Relaxed structures from a DFT study of the CsCl-type NiAl(110) / C11b MoSi2(110) junction

They can include metastable forms and reference structures, such as a clean host or a free molecule. Learned potentials proposed many of the starting structures, and made any amorphous part.

The stack (Al40Mo25Ni40Si50), relaxed in r2SCAN under constraints:
155
Lattice="7.9683 0 0 -3.9995 11.3742 0 0 0 33" pbc="T T F"
Ni 1.992 0 6.5
Ni 5.976 0 6.5
Al -0.002 1.422 6.5
Al 3.982 1.422 6.5
Ni 1.988 2.844 6.5
Ni 5.972 2.844 6.5
Al -0.006 4.265 6.5
Al 3.978 4.265 6.5
Ni -2 5.687 6.5
Ni 1.984 5.687 6.5
Al -0.01 7.109 6.5
Al 3.975 7.109 6.5
Ni -2.004 8.531 6.5
Ni 1.981 8.531 6.5
Al -0.013 9.952 6.5
Al 3.971 9.952 6.5
Ni 0 0 8.537
Ni 3.984 0 8.537
Al 1.99 1.422 8.537
Al 5.974 1.422 8.537
Ni -0.004 2.844 8.537
Ni 3.98 2.844 8.537
Al 1.986 4.265 8.537
Al 5.97 4.265 8.537
Ni -0.008 5.687 8.537
Ni 3.976 5.687 8.537
Al -2.002 7.109 8.537
Al 1.982 7.109 8.537
Ni -0.012 8.531 8.537
Ni 3.973 8.531 8.537
Al -2.005 9.952 8.537
Al 1.979 9.952 8.537
Al -0.004 1.399 10.527
Al 3.984 1.405 10.543
Ni 1.988 2.844 10.549
Al -0.007 4.282 10.542
Al 3.981 4.288 10.526
Ni 5.973 2.843 10.567
Ni -1.998 5.709 10.572
Ni 1.983 5.705 10.569
Al -0.011 7.127 10.573
Al 3.977 7.13 10.586
Ni -1.998 8.534 10.584
Ni 1.976 8.529 10.584
Al -0.012 9.934 10.573
Al 3.969 9.932 10.587
Ni -2.005 11.356 10.569
Ni 1.975 11.353 10.572
Ni 7.949 0.013 12.55
Ni 0.007 2.821 12.452
Ni 3.971 2.868 12.453
Ni -0.016 5.7 12.55
Ni 3.997 5.675 12.546
Al 1.975 1.431 12.624
Al 5.985 1.44 12.636
Al 5.96 4.248 12.636
Al 2.002 4.258 12.626
Al 1.986 7.063 12.649
Ni -0.011 8.53 12.643
Ni -0.007 11.361 12.551
Al -1.997 7.107 12.68
Ni 3.973 8.53 12.7
Al -2.009 9.999 12.651
Al 1.974 9.953 12.68
Al 3.969 1.489 14.383
Al 0.007 4.199 14.384
Al 0.003 1.456 14.601
Al 3.97 4.233 14.599
Al 4.058 7.092 14.611
Al 3.888 9.969 14.61
Al -0.11 7.014 14.677
Ni 1.884 8.332 14.68
Ni -1.908 8.728 14.681
Al 0.086 10.045 14.677
Ni 1.986 0.174 14.921
Ni 5.958 0.285 14.933
Ni 1.987 2.842 14.943
Ni 5.985 5.401 14.933
Ni 1.988 5.511 14.928
Ni 5.97 2.843 14.996
Si -2.715 8.513 16.831
Si 2.689 8.543 16.832
Si 1.352 1.691 16.882
Mo 3.974 1.698 16.911
Si 6.626 1.665 16.884
Mo -0.002 3.985 16.911
Si 2.622 3.992 16.882
Si 5.314 4.018 16.884
Si -1.388 6.303 16.935
Si 1.295 6.311 16.922
Si -1.323 10.747 16.92
Si 1.362 10.754 16.934
Mo 3.985 6.204 17.001
Mo -0.014 8.529 16.953
Mo 3.957 10.854 17.001
Si 3.334 0.577 19.121
Si 4.63 2.83 19.116
Si -0.658 2.853 19.116
Si 0.639 5.106 19.122
Si 4.624 7.382 19.138
Si 3.318 9.676 19.138
Si 0.666 0.566 19.159
Mo 5.973 0.575 19.159
Mo 1.986 2.842 19.156
Si 3.307 5.117 19.159
Mo 5.967 5.108 19.16
Si -0.674 7.411 19.156
Mo 1.976 7.395 19.151
Si 0.647 9.647 19.156
Mo -2.003 9.663 19.151
Si 1.334 1.721 21.396
Mo 3.979 1.704 21.408
Si 6.627 1.695 21.394
Mo -0.006 3.98 21.408
Si 2.639 3.962 21.396
Si 5.314 3.988 21.394
Si -1.347 6.237 21.397
Si 1.328 6.267 21.391
Mo 3.972 6.254 21.411
Si -2.661 8.543 21.399
Mo -0.013 8.529 21.413
Si 2.634 8.515 21.399
Si -1.355 10.79 21.391
Si 1.321 10.821 21.397
Mo 3.969 10.803 21.411
Si 0.651 0.551 23.654
Si 3.328 0.582 23.654
Mo 5.974 0.567 23.654
Mo 1.987 2.842 23.654
Si 4.632 2.826 23.654
Si -0.659 2.857 23.654
Si 0.645 5.101 23.654
Si 3.322 5.132 23.654
Mo 5.968 5.116 23.654
Si -0.665 7.407 23.654
Mo 1.98 7.391 23.654
Si 4.626 7.376 23.654
Mo -2.007 9.666 23.654
Si 0.639 9.651 23.654
Si 3.316 9.682 23.654
Si 1.334 1.72 25.909
Mo 3.98 1.704 25.909
Si 6.626 1.689 25.909
Mo -0.007 3.979 25.909
Si 2.639 3.963 25.909
Si 5.316 3.995 25.909
Si -1.349 6.238 25.909
Si 1.328 6.269 25.909
Mo 3.974 6.254 25.909
Si -2.659 8.544 25.909
Mo -0.013 8.529 25.909
Si 2.633 8.513 25.909
Si -1.355 10.788 25.909
Si 1.322 10.819 25.909
Mo 3.968 10.803 25.909

The stack (Al40Mo25Ni40Si50), relaxed in r2SCAN under constraints:
155
Lattice="7.9683 0 0 -3.9995 11.3742 0 0 0 33" pbc="T T F"
Ni 1.992 0 6.5
Ni 5.976 0 6.5
Al -0.002 1.422 6.5
Al 3.982 1.422 6.5
Ni 1.988 2.844 6.5
Ni 5.972 2.844 6.5
Al -0.006 4.265 6.5
Al 3.978 4.265 6.5
Ni -2 5.687 6.5
Ni 1.984 5.687 6.5
Al -0.01 7.109 6.5
Al 3.975 7.109 6.5
Ni -2.004 8.531 6.5
Ni 1.981 8.531 6.5
Al -0.013 9.952 6.5
Al 3.971 9.952 6.5
Ni 0 0 8.537
Ni 3.984 0 8.537
Al 1.99 1.422 8.537
Al 5.974 1.422 8.537
Ni -0.004 2.844 8.537
Ni 3.98 2.844 8.537
Al 1.986 4.265 8.537
Al 5.97 4.265 8.537
Ni -0.008 5.687 8.537
Ni 3.976 5.687 8.537
Al -2.002 7.109 8.537
Al 1.982 7.109 8.537
Ni -0.012 8.531 8.537
Ni 3.973 8.531 8.537
Al -2.005 9.952 8.537
Al 1.979 9.952 8.537
Al -0.004 1.398 10.527
Al 3.983 1.406 10.541
Ni 1.987 2.844 10.55
Al -0.008 4.282 10.542
Al 3.98 4.289 10.527
Ni 5.972 2.843 10.567
Ni -1.999 5.709 10.572
Ni 1.982 5.705 10.571
Al -0.011 7.127 10.574
Al 3.976 7.13 10.588
Ni -1.999 8.532 10.586
Ni 1.975 8.529 10.586
Al -0.013 9.934 10.573
Al 3.968 9.931 10.588
Ni -2.006 11.356 10.571
Ni 1.974 11.352 10.571
Ni 7.949 0.013 12.548
Ni 0.006 2.82 12.451
Ni 3.969 2.866 12.452
Ni -0.017 5.698 12.549
Ni 3.993 5.673 12.549
Ni -0.008 11.363 12.547
Al 1.974 1.43 12.627
Al 5.985 1.439 12.635
Al 5.958 4.247 12.635
Al 2 4.256 12.627
Ni -0.013 8.53 12.643
Al -1.999 7.104 12.682
Al 1.984 7.064 12.654
Ni 3.971 8.53 12.702
Al -2.009 9.998 12.654
Al 1.973 9.957 12.682
Al 3.97 1.488 14.383
Al 0.003 4.197 14.384
Al 0.001 1.455 14.6
Al 3.972 4.231 14.6
Al 4.042 7.091 14.613
Al 3.901 9.97 14.611
Al -0.097 7.011 14.678
Ni 1.88 8.361 14.674
Ni -1.908 8.703 14.675
Al 0.07 10.05 14.677
Ni 1.987 0.185 14.937
Ni 5.958 0.275 14.931
Ni 1.986 2.842 14.945
Ni 5.983 5.407 14.93
Ni 1.986 5.502 14.933
Ni 5.97 2.842 15
Si -2.716 8.515 16.829
Si 2.689 8.54 16.829
Si 1.349 1.691 16.883
Mo 3.974 1.695 16.911
Si 6.626 1.663 16.885
Mo -0.002 3.985 16.911
Si 2.623 3.991 16.883
Si 5.314 4.017 16.885
Si -1.389 6.303 16.935
Si 1.295 6.308 16.927
Si -1.322 10.746 16.927
Si 1.362 10.751 16.935
Mo 3.986 6.202 17.003
Mo -0.014 8.528 16.953
Mo 3.955 10.853 17.004
Si 3.334 0.576 19.122
Si 4.63 2.828 19.115
Si -0.658 2.853 19.115
Si 0.638 5.105 19.122
Si 4.624 7.381 19.138
Si 3.317 9.674 19.138
Si 0.665 0.565 19.159
Mo 5.973 0.575 19.161
Mo 1.986 2.841 19.156
Si 3.307 5.116 19.159
Mo 5.967 5.107 19.161
Si -0.674 7.41 19.156
Mo 1.976 7.394 19.153
Si 0.647 9.645 19.156
Mo -2.003 9.662 19.153
Si 1.334 1.72 21.396
Mo 3.979 1.703 21.407
Si 6.627 1.694 21.393
Mo -0.006 3.979 21.407
Si 2.639 3.962 21.396
Si 5.314 3.988 21.393
Si -1.348 6.236 21.397
Si 1.328 6.267 21.391
Mo 3.973 6.254 21.41
Si -2.661 8.542 21.399
Mo -0.013 8.528 21.412
Si 2.634 8.514 21.399
Si -1.355 10.79 21.391
Si 1.321 10.82 21.397
Mo 3.969 10.803 21.41
Si 0.651 0.551 23.653
Si 3.328 0.582 23.653
Mo 5.974 0.567 23.653
Mo 1.987 2.841 23.653
Si 4.632 2.826 23.653
Si -0.659 2.857 23.653
Si 0.645 5.101 23.653
Si 3.322 5.132 23.653
Mo 5.968 5.116 23.653
Si -0.665 7.407 23.653
Mo 1.98 7.391 23.653
Si 4.626 7.376 23.653
Mo -2.007 9.666 23.653
Si 0.639 9.65 23.653
Si 3.316 9.682 23.653
Si 1.334 1.72 25.908
Mo 3.98 1.704 25.908
Si 6.626 1.689 25.908
Mo -0.007 3.979 25.908
Si 2.639 3.963 25.908
Si 5.316 3.994 25.908
Si -1.349 6.238 25.908
Si 1.328 6.269 25.908
Mo 3.974 6.254 25.908
Si -2.659 8.544 25.908
Mo -0.013 8.529 25.908
Si 2.633 8.513 25.908
Si -1.355 10.788 25.908
Si 1.322 10.819 25.908
Mo 3.968 10.803 25.908

The stack (Al39Mo25Ni39Si50), relaxed in r2SCAN under constraints:
153
Lattice="7.9683 0 0 -3.9995 11.3742 0 0 0 33" pbc="T T F"
Ni 1.992 0 6.5
Ni 5.976 0 6.5
Al -0.002 1.422 6.5
Al 3.982 1.422 6.5
Ni 1.988 2.844 6.5
Ni 5.972 2.844 6.5
Al -0.006 4.265 6.5
Al 3.978 4.265 6.5
Ni -2 5.687 6.5
Ni 1.984 5.687 6.5
Al -0.01 7.109 6.5
Al 3.975 7.109 6.5
Ni -2.004 8.531 6.5
Ni 1.981 8.531 6.5
Al -0.013 9.952 6.5
Al 3.971 9.952 6.5
Ni 0 0 8.537
Ni 3.984 0 8.537
Al 1.99 1.422 8.537
Al 5.974 1.422 8.537
Ni -0.004 2.844 8.537
Ni 3.98 2.844 8.537
Al 1.986 4.265 8.537
Al 5.97 4.265 8.537
Ni -0.008 5.687 8.537
Ni 3.976 5.687 8.537
Al -2.002 7.109 8.537
Al 1.982 7.109 8.537
Ni -0.012 8.531 8.537
Ni 3.973 8.531 8.537
Al -2.005 9.952 8.537
Al 1.979 9.952 8.537
Al 3.99 1.442 10.529
Al -0.006 7.091 10.542
Ni 2.004 0.01 10.552
Ni 5.986 0.023 10.567
Al 0.008 1.438 10.59
Ni 1.997 2.849 10.58
Ni 5.986 2.844 10.568
Al 0.003 4.238 10.594
Al 3.984 4.268 10.571
Ni 1.98 5.668 10.585
Ni 5.974 5.667 10.599
Al 3.982 7.099 10.57
Ni -2.001 8.532 10.561
Ni 1.992 8.518 10.555
Al -0.003 9.945 10.552
Al 3.974 9.97 10.555
Ni 3.99 0.051 12.478
Ni 0.046 8.47 12.531
Ni 0.017 0.009 12.569
Al 1.969 1.402 12.646
Ni 3.995 2.818 12.554
Ni -0.017 5.686 12.574
Ni 4.03 5.685 12.629
Al 2.01 7.087 12.646
Al -1.982 7.16 12.628
Ni 3.967 8.567 12.554
Al -2.013 9.961 12.593
Al 1.991 9.982 12.586
Al 6.019 1.399 12.668
Ni 0.024 2.813 12.714
Al 6.002 4.207 12.651
Al 1.987 4.253 12.661
Al -0.048 9.967 14.332
Al 3.958 4.26 14.523
Al 3.986 7.132 14.526
Al 3.943 1.402 14.569
Al 0.043 4.232 14.642
Ni -1.912 5.713 14.601
Al 0.06 7.114 14.614
Al 3.923 10.067 14.581
Ni 1.92 2.622 14.786
Ni 5.951 2.664 14.751
Ni 1.957 8.716 14.757
Ni -2.031 11.366 14.778
Ni 1.886 11.356 14.848
Ni -2.063 8.744 14.87
Mo -0.098 1.152 16.708
Si 2.508 1.161 16.727
Si 5.158 5.696 16.731
Si 5.268 1.186 16.75
Si 1.225 3.47 16.783
Si 6.52 3.462 16.803
Si 2.543 5.686 16.805
Si -1.389 7.913 16.843
Si 1.267 7.908 16.787
Si -2.729 10.238 16.768
Mo -0.116 10.235 16.821
Si 2.53 10.197 16.757
Mo 3.886 3.377 16.874
Mo -0.096 5.694 16.896
Mo 3.856 7.995 16.885
Mo 1.888 0.012 19.023
Si 4.542 0 18.994
Si 7.228 0.033 18.961
Si 0.533 2.255 18.968
Si 3.209 2.279 19.03
Mo 5.873 2.273 19.035
Si 4.528 4.545 19.023
Si 3.226 6.836 19.036
Si -0.759 9.119 19.018
Mo 1.886 9.115 19.036
Si 4.54 9.104 19.039
Mo 1.88 4.545 19.052
Si -0.773 4.566 19.051
Mo -2.1 6.828 19.051
Si 0.559 6.82 19.057
Mo -0.103 1.142 21.283
Si 2.543 1.127 21.275
Si 5.219 1.154 21.273
Si 1.229 3.424 21.276
Mo 3.879 3.415 21.294
Si 6.525 3.399 21.281
Mo -0.108 5.692 21.301
Si 2.539 5.676 21.286
Si 5.213 5.704 21.288
Si -1.448 7.955 21.279
Si 1.229 7.988 21.284
Mo 3.874 7.968 21.295
Mo -0.115 10.245 21.287
Si 2.536 10.236 21.267
Si -2.761 10.261 21.275
Mo 1.892 0.005 23.536
Si 7.214 0.021 23.536
Si 0.55 2.265 23.536
Si 3.227 2.296 23.536
Mo 5.873 2.28 23.536
Si 4.531 4.54 23.536
Si -0.76 4.571 23.536
Mo 1.886 4.555 23.536
Mo -2.102 6.83 23.536
Si 0.544 6.814 23.536
Si 3.221 6.845 23.536
Si -0.766 9.12 23.536
Mo 1.88 9.105 23.536
Si 4.525 9.089 23.536
Si 0.538 11.364 23.536
Mo -0.102 1.143 25.791
Si 2.544 1.127 25.791
Si 5.221 1.158 25.791
Si 1.234 3.433 25.791
Mo 3.879 3.418 25.791
Si 6.525 3.402 25.791
Mo -0.108 5.692 25.791
Si 2.538 5.677 25.791
Si 5.215 5.708 25.791
Si -1.449 7.952 25.791
Si 1.227 7.983 25.791
Mo 3.873 7.967 25.791
Mo -0.114 10.242 25.791
Si 2.532 10.227 25.791
Si -2.76 10.258 25.791

The stack (Al40Mo25Ni40Si50), relaxed in r2SCAN under constraints:
155
Lattice="7.9683 0 0 -3.9995 11.3742 0 0 0 33" pbc="T T F"
Ni 1.992 0 6.5
Ni 5.976 0 6.5
Al -0.002 1.422 6.5
Al 3.982 1.422 6.5
Ni 1.988 2.844 6.5
Ni 5.972 2.844 6.5
Al -0.006 4.265 6.5
Al 3.978 4.265 6.5
Ni -2 5.687 6.5
Ni 1.984 5.687 6.5
Al -0.01 7.109 6.5
Al 3.975 7.109 6.5
Ni -2.004 8.531 6.5
Ni 1.981 8.531 6.5
Al -0.013 9.952 6.5
Al 3.971 9.952 6.5
Ni 0 0 8.537
Ni 3.984 0 8.537
Al 1.99 1.422 8.537
Al 5.974 1.422 8.537
Ni -0.004 2.844 8.537
Ni 3.98 2.844 8.537
Al 1.986 4.265 8.537
Al 5.97 4.265 8.537
Ni -0.008 5.687 8.537
Ni 3.976 5.687 8.537
Al -2.002 7.109 8.537
Al 1.982 7.109 8.537
Ni -0.012 8.531 8.537
Ni 3.973 8.531 8.537
Al -2.005 9.952 8.537
Al 1.979 9.952 8.537
Ni 1.992 0.029 10.55
Ni 1.991 2.813 10.545
Ni 5.97 2.875 10.546
Ni 5.977 0 10.573
Al -0.012 1.438 10.588
Al 3.992 1.434 10.59
Al 0.004 4.249 10.588
Al 3.968 4.253 10.59
Ni 1.983 5.686 10.575
Ni 5.969 5.658 10.551
Al -0.013 7.095 10.568
Al 3.977 7.093 10.568
Ni -2.004 8.531 10.588
Ni 1.98 8.531 10.561
Al -0.016 9.969 10.568
Al 3.973 9.966 10.569
Al 5.975 1.454 12.547
Ni -0.006 0.037 12.635
Al 1.991 1.438 12.605
Al 1.984 4.232 12.551
Al 5.97 4.247 12.609
Ni -0.003 5.651 12.633
Ni 3.969 5.655 12.65
Al 1.981 7.046 12.6
Al -2.003 7.137 12.574
Ni 0.01 8.535 12.562
Ni 3.95 8.527 12.563
Al -2.005 9.926 12.575
Al 1.98 10.015 12.6
Ni 3.991 0.032 12.652
Ni 3.98 2.843 12.735
Ni -0.004 2.842 12.754
Ni 1.98 8.53 14.385
Ni -2 5.762 14.454
Ni -2.009 11.303 14.458
Al -0.071 7.158 14.642
Al 4.032 9.904 14.643
Al -0.353 1.397 14.701
Al 4.35 1.417 14.7
Al 0.337 4.293 14.701
Al 3.614 4.274 14.701
Al 4.03 7.164 14.659
Al -0.074 9.896 14.659
Ni 2.004 2.289 14.908
Ni 5.954 3.405 14.922
Ni 1.979 6.083 15.086
Ni -2.005 8.528 15.063
Ni 1.979 10.974 15.086
Si 0.71 1.732 16.928
Si 3.243 1.724 16.918
Si -0.717 3.942 16.932
Si 4.711 3.952 16.923
Mo 1.979 8.525 16.915
Mo 5.98 1.663 16.981
Mo 1.977 4.015 16.981
Si 0.641 6.232 16.962
Si 3.356 6.201 16.962
Mo -1.999 6.279 16.952
Si -0.641 8.519 16.963
Si 4.598 8.532 16.963
Mo -2.012 10.771 16.954
Si 3.316 10.819 16.963
Si 0.601 10.851 16.963
Si 2.643 0.545 19.165
Mo 0 0.559 19.185
Si 5.312 0.578 19.18
Mo 3.978 2.838 19.173
Si 6.631 2.815 19.173
Si 1.326 2.861 19.172
Mo -0.012 5.117 19.184
Si 2.644 5.098 19.179
Si 5.313 5.131 19.165
Si -1.347 7.374 19.166
Si 1.331 7.406 19.154
Mo 3.971 7.391 19.188
Si 2.626 9.645 19.154
Si -2.664 9.676 19.167
Mo -0.015 9.659 19.188
Si 0.651 1.685 21.431
Si 3.325 1.716 21.427
Mo 5.97 1.701 21.438
Si -0.664 3.991 21.431
Mo 1.985 3.975 21.438
Si 4.63 3.96 21.427
Si 0.642 6.237 21.425
Mo -2.003 6.25 21.438
Si 3.318 6.265 21.431
Si -0.668 8.538 21.43
Mo 1.978 8.525 21.437
Si 4.624 8.512 21.43
Mo -2.009 10.8 21.438
Si 0.638 10.785 21.431
Si 3.313 10.813 21.425
Si 2.642 0.547 23.684
Mo -0.004 0.563 23.684
Si 5.319 0.578 23.684
Mo 3.977 2.838 23.684
Si 6.623 2.822 23.684
Si 1.332 2.853 23.684
Mo -0.01 5.113 23.684
Si 2.636 5.097 23.684
Si 5.313 5.128 23.684
Si -1.351 7.372 23.684
Si 1.325 7.403 23.684
Mo 3.971 7.387 23.684
Si 2.63 9.647 23.684
Si -2.662 9.678 23.684
Mo -0.016 9.662 23.684
Si 0.648 1.685 25.94
Si 3.325 1.716 25.94
Mo 5.971 1.7 25.94
Si -0.662 3.991 25.94
Mo 1.984 3.975 25.94
Si 4.629 3.96 25.94
Mo -2.003 6.25 25.94
Si 0.642 6.234 25.94
Si 3.319 6.266 25.94
Si -0.668 8.54 25.94
Mo 1.978 8.525 25.94
Si 4.623 8.509 25.94
Mo -2.01 10.8 25.94
Si 0.636 10.784 25.94
Si 3.313 10.815 25.94

The stack (Al40Mo25Ni40Si50), relaxed in r2SCAN under constraints:
155
Lattice="7.9683 0 0 -3.9995 11.3742 0 0 0 33" pbc="T T F"
Ni 1.992 0 6.5
Ni 5.976 0 6.5
Al -0.002 1.422 6.5
Al 3.982 1.422 6.5
Ni 1.988 2.844 6.5
Ni 5.972 2.844 6.5
Al -0.006 4.265 6.5
Al 3.978 4.265 6.5
Ni -2 5.687 6.5
Ni 1.984 5.687 6.5
Al -0.01 7.109 6.5
Al 3.975 7.109 6.5
Ni -2.004 8.531 6.5
Ni 1.981 8.531 6.5
Al -0.013 9.952 6.5
Al 3.971 9.952 6.5
Ni 0 0 8.537
Ni 3.984 0 8.537
Al 1.99 1.422 8.537
Al 5.974 1.422 8.537
Ni -0.004 2.844 8.537
Ni 3.98 2.844 8.537
Al 1.986 4.265 8.537
Al 5.97 4.265 8.537
Ni -0.008 5.687 8.537
Ni 3.976 5.687 8.537
Al -2.002 7.109 8.537
Al 1.982 7.109 8.537
Ni -0.012 8.531 8.537
Ni 3.973 8.531 8.537
Al -2.005 9.952 8.537
Al 1.979 9.952 8.537
Ni 1.994 2.828 10.549
Ni 1.981 5.691 10.547
Al -0.008 7.097 10.534
Ni -2.006 8.515 10.547
Al 3.975 9.993 10.547
Ni 2.007 0.023 10.575
Al 0 1.414 10.607
Al 3.994 1.429 10.557
Ni 5.974 2.871 10.574
Al -0.003 4.243 10.567
Al 3.982 4.279 10.563
Ni -1.993 5.668 10.576
Al 3.975 7.084 10.57
Ni 1.989 8.543 10.577
Al -0.008 9.962 10.569
Ni 1.977 11.352 10.566
Ni 3.971 8.564 12.434
Al 5.969 1.415 12.535
Ni 4.002 2.881 12.546
Ni 0.006 5.664 12.521
Ni 0.006 8.49 12.495
Al -2.021 9.894 12.54
Ni 4.018 0.047 12.597
Al 2.02 1.443 12.634
Al 1.984 4.272 12.555
Al -2.01 7.113 12.621
Al 1.959 7.106 12.626
Ni 0.006 0.011 12.718
Ni 0.013 2.832 12.668
Al 5.981 4.304 12.721
Ni 3.965 5.643 12.653
Al 2.035 9.92 12.721
Al 3.904 7.305 14.388
Al -0.074 9.903 14.409
Al 4.289 1.561 14.648
Al 0.256 4.238 14.601
Al -0.113 7.081 14.588
Al -0.538 1.607 14.684
Al 3.599 4.223 14.689
Al -2.403 11.162 14.774
Ni 5.81 5.985 14.869
Ni 1.765 8.483 14.912
Ni -1.989 8.571 14.943
Ni 3.838 9.708 14.906
Ni 1.877 11.107 14.909
Ni 5.863 3.569 15.046
Ni 1.943 5.998 14.996
Ni 1.933 2.066 15.052
Si 2.492 9.667 16.821
Si 2.605 0.579 16.935
Si 5.177 0.554 16.908
Si 1.147 2.899 16.946
Si 2.578 5.068 16.944
Si 5.186 5.069 16.872
Si -1.465 7.341 16.857
Si 1.202 7.374 16.883
Mo 3.868 7.362 16.915
Si -2.783 9.62 16.892
Mo -0.069 0.524 16.953
Mo 3.878 2.822 16.987
Si 6.582 2.76 16.964
Mo -0.146 5.126 16.96
Mo -0.126 9.651 16.959
Si 0.552 1.664 19.147
Si -0.772 3.979 19.149
Si 0.536 6.234 19.141
Si 3.213 6.254 19.129
Si -0.781 8.513 19.123
Mo 1.87 8.509 19.142
Si 4.508 8.498 19.117
Si 0.528 10.77 19.137
Si 3.202 10.777 19.127
Si 3.215 1.699 19.166
Mo 5.871 1.675 19.159
Mo 1.877 3.966 19.163
Si 4.535 3.952 19.153
Mo -2.114 6.238 19.155
Mo -2.121 10.779 19.154
Mo -0.114 0.546 21.409
Si 2.534 0.527 21.4
Si 5.212 0.556 21.403
Si 1.222 2.836 21.405
Mo 3.871 2.821 21.414
Si 6.517 2.806 21.403
Mo -0.116 5.096 21.41
Si 2.53 5.086 21.402
Si 5.204 5.114 21.398
Si -1.46 7.358 21.391
Si 1.217 7.389 21.39
Mo 3.863 7.372 21.407
Mo -0.125 9.645 21.406
Si 2.522 9.63 21.391
Si -2.772 9.658 21.392
Si 0.539 1.669 23.654
Si 3.216 1.7 23.654
Mo 5.862 1.684 23.654
Si 4.521 3.944 23.654
Si -0.771 3.975 23.654
Mo 1.875 3.959 23.654
Mo -2.112 6.234 23.654
Si 0.533 6.219 23.654
Si 3.21 6.25 23.654
Si -0.777 8.525 23.654
Mo 1.869 8.509 23.654
Si 4.514 8.493 23.654
Mo -2.119 10.784 23.654
Si 0.527 10.768 23.654
Si 3.204 10.799 23.654
Mo -0.113 0.547 25.91
Si 2.533 0.531 25.91
Si 5.21 0.563 25.91
Si 1.223 2.837 25.91
Mo 3.868 2.822 25.91
Si 6.514 2.806 25.91
Mo -0.119 5.097 25.91
Si 2.527 5.081 25.91
Si 5.204 5.112 25.91
Si -1.46 7.356 25.91
Si 1.217 7.387 25.91
Mo 3.862 7.372 25.91
Mo -0.125 9.646 25.91
Si 2.521 9.631 25.91
Si -2.771 9.662 25.91

The stack (Al39Mo25Ni39Si50), relaxed in r2SCAN under constraints:
153
Lattice="7.9683 0 0 -3.9995 11.3742 0 0 0 33" pbc="T T F"
Ni 1.992 0 6.5
Ni 5.976 0 6.5
Al -0.002 1.422 6.5
Al 3.982 1.422 6.5
Ni 1.988 2.844 6.5
Ni 5.972 2.844 6.5
Al -0.006 4.265 6.5
Al 3.978 4.265 6.5
Ni -2 5.687 6.5
Ni 1.984 5.687 6.5
Al -0.01 7.109 6.5
Al 3.975 7.109 6.5
Ni -2.004 8.531 6.5
Ni 1.981 8.531 6.5
Al -0.013 9.952 6.5
Al 3.971 9.952 6.5
Ni 0 0 8.537
Ni 3.984 0 8.537
Al 1.99 1.422 8.537
Al 5.974 1.422 8.537
Ni -0.004 2.844 8.537
Ni 3.98 2.844 8.537
Al 1.986 4.265 8.537
Al 5.97 4.265 8.537
Ni -0.008 5.687 8.537
Ni 3.976 5.687 8.537
Al -2.002 7.109 8.537
Al 1.982 7.109 8.537
Ni -0.012 8.531 8.537
Ni 3.973 8.531 8.537
Al -2.005 9.952 8.537
Al 1.979 9.952 8.537
Al -0.008 1.397 10.534
Al 3.988 1.416 10.54
Ni 1.982 2.839 10.543
Al 3.98 4.266 10.539
Al -0.012 9.939 10.546
Ni 5.981 2.843 10.565
Al -0.002 4.284 10.573
Ni -1.998 5.699 10.552
Ni 1.992 5.704 10.565
Al -0.006 7.127 10.563
Al 3.979 7.131 10.574
Ni -2.008 8.545 10.613
Ni 1.982 8.557 10.604
Al 3.972 9.944 10.58
Ni 1.977 11.346 10.613
Ni -2.006 11.354 10.565
Ni 0.008 2.788 12.495
Ni 3.961 2.834 12.52
Ni 3.985 5.661 12.527
Ni 0.018 11.363 12.488
Al 1.968 1.408 12.58
Al 5.977 1.452 12.645
Al 1.994 4.258 12.611
Al 5.966 4.255 12.602
Ni 0.025 5.764 12.594
Al -1.992 7.071 12.636
Al 2.016 7.12 12.614
Ni -0.015 8.536 12.585
Ni 3.938 11.35 12.569
Ni 4.015 8.585 12.666
Al -1.925 10.002 12.732
Al 1.922 9.94 12.847
Al 3.85 1.293 14.417
Al -0.03 4.231 14.361
Al 3.91 7.109 14.52
Al 0.112 1.386 14.623
Al 3.98 4.228 14.583
Al 0.196 7.236 14.628
Al 4.086 9.99 14.595
Ni -1.897 8.402 14.662
Ni 6.033 0.265 14.813
Ni 5.961 5.584 14.808
Ni -0.107 10.182 14.756
Ni 1.975 2.877 14.861
Ni 5.955 2.872 14.909
Ni 1.965 5.48 14.897
Si -1.416 10.864 16.673
Si 1.379 1.745 16.821
Si 6.59 1.732 16.809
Si 2.603 4.072 16.817
Si 5.302 4.111 16.817
Si -1.386 6.388 16.844
Si 1.261 6.407 16.847
Si 2.587 8.61 16.85
Si -2.774 8.661 16.787
Si 1.278 10.794 16.751
Mo 3.958 1.824 16.865
Mo -0.037 4.084 16.858
Mo 3.942 6.318 16.912
Mo -0.056 8.597 16.906
Mo 3.918 10.926 16.933
Si 3.296 0.653 19.018
Si -0.695 2.938 19.04
Si 0.626 0.653 19.087
Mo 5.931 0.655 19.075
Mo 1.947 2.935 19.077
Si 4.599 2.922 19.057
Si 0.599 5.199 19.055
Si 3.27 5.213 19.079
Mo 5.923 5.206 19.09
Si -0.723 7.502 19.087
Mo 1.931 7.479 19.101
Si 4.584 7.479 19.064
Mo -2.049 9.758 19.078
Si 0.594 9.752 19.063
Si 3.264 9.766 19.079
Si 1.294 1.811 21.319
Mo 3.937 1.795 21.332
Si 6.582 1.782 21.31
Mo -0.049 4.068 21.336
Si 2.599 4.054 21.322
Si 5.272 4.082 21.32
Si -1.39 6.33 21.325
Mo 3.931 6.345 21.341
Si 1.283 6.356 21.327
Si -2.701 8.637 21.319
Mo -0.056 8.62 21.343
Si 2.592 8.607 21.328
Si -1.394 10.883 21.312
Si 1.277 10.91 21.319
Mo 3.927 10.895 21.338
Si 0.61 0.641 23.58
Si 3.287 0.672 23.58
Mo 5.932 0.657 23.58
Si -0.701 2.947 23.58
Mo 1.945 2.932 23.58
Si 4.591 2.916 23.58
Si 0.604 5.191 23.58
Si 3.28 5.222 23.58
Mo 5.926 5.207 23.58
Si -0.707 7.497 23.58
Mo 1.939 7.481 23.58
Si 4.585 7.466 23.58
Si 0.597 9.741 23.58
Mo -2.048 9.756 23.58
Si 3.274 9.772 23.58
Si 1.293 1.81 25.835
Mo 3.939 1.794 25.835
Si 6.584 1.779 25.835
Mo -0.049 4.069 25.835
Si 2.597 4.054 25.835
Si 5.274 4.085 25.835
Si -1.39 6.328 25.835
Mo 3.932 6.344 25.835
Si 1.287 6.359 25.835
Si -2.7 8.634 25.835
Mo -0.055 8.619 25.835
Si 2.591 8.603 25.835
Si -1.396 10.878 25.835
Si 1.281 10.909 25.835
Mo 3.926 10.894 25.835
